Relaxed structures: Cu3VS2Te2

In Cu3VS2Te2, every V atom was replaced by Sb, Ta or Bi. Each began in the structure of Cu3VS2Te2, and the atoms and the lattice relaxed within its symmetry.

Cu3SbS2Te2 (Cmm2), unstable to distortion according to a learned potential, relaxed in r2SCAN:
{"group": "Cmm2", "cell": {"a": 8.01, "b": 8.196, "c": 5.645}, "sites": [["Cu", "2a", 0, 0, 0.9823], ["Cu", "4c", 0.25, 0.25, 0.4543], ["S", "4d", 0.2274, 0, 0.2339], ["Sb", "2a", 0, 0, 0.5286], ["Te", "4e", 0, 0.3233, 0.7545]]}

Cu3SbS2Te2 (Cmm2), unstable to distortion according to a learned potential, relaxed in PBEsol:
{"group": "Cmm2", "cell": {"a": 7.618, "b": 8.094, "c": 5.582}, "sites": [["Cu", "2a", 0, 0, 0.9912], ["Cu", "4c", 0.25, 0.25, 0.446], ["S", "4d", 0.2446, 0, 0.2236], ["Sb", "2a", 0, 0, 0.5293], ["Te", "4e", 0, 0.322, 0.7684]]}

Cu3BiS2Te2 (Cmm2), unstable to distortion according to a learned potential, relaxed in PBEsol:
{"group": "Cmm2", "cell": {"a": 7.779, "b": 8.239, "c": 5.535}, "sites": [["Bi", "2a", 0, 0, 0.545], ["Cu", "2a", 0, 0, 0.0482], ["Cu", "4c", 0.25, 0.25, 0.4328], ["S", "4d", 0.2424, 0.5, 0.2112], ["Te", "4e", 0, 0.3287, 0.7576]]}

Cu3SbS2Te2 (Cmm2), held on the lattice of Cu3VS2Te2, relaxed in r2SCAN:
{"group": "Cmm2", "cell": {"a": 7.799, "b": 8.202, "c": 5.619}, "sites": [["Cu", "2a", 0, 0, 0.0121], ["Cu", "4c", 0.25, 0.25, 0.5396], ["S", "4e", 0, 0.2331, 0.7737], ["Sb", "2a", 0, 0, 0.4927], ["Te", "4d", 0.1823, 0.5, 0.2361]]}

Cu3SbS2Te2 (Cmm2), held on the lattice of Cu3VS2Te2, relaxed in PBEsol:
{"group": "Cmm2", "cell": {"a": 7.689, "b": 8.081, "c": 5.538}, "sites": [["Cu", "2a", 0, 0, 0.9837], ["Cu", "4c", 0.25, 0.25, 0.545], ["S", "4e", 0, 0.2495, 0.7858], ["Sb", "2a", 0, 0, 0.5002], ["Te", "4d", 0.1845, 0.5, 0.229]]}
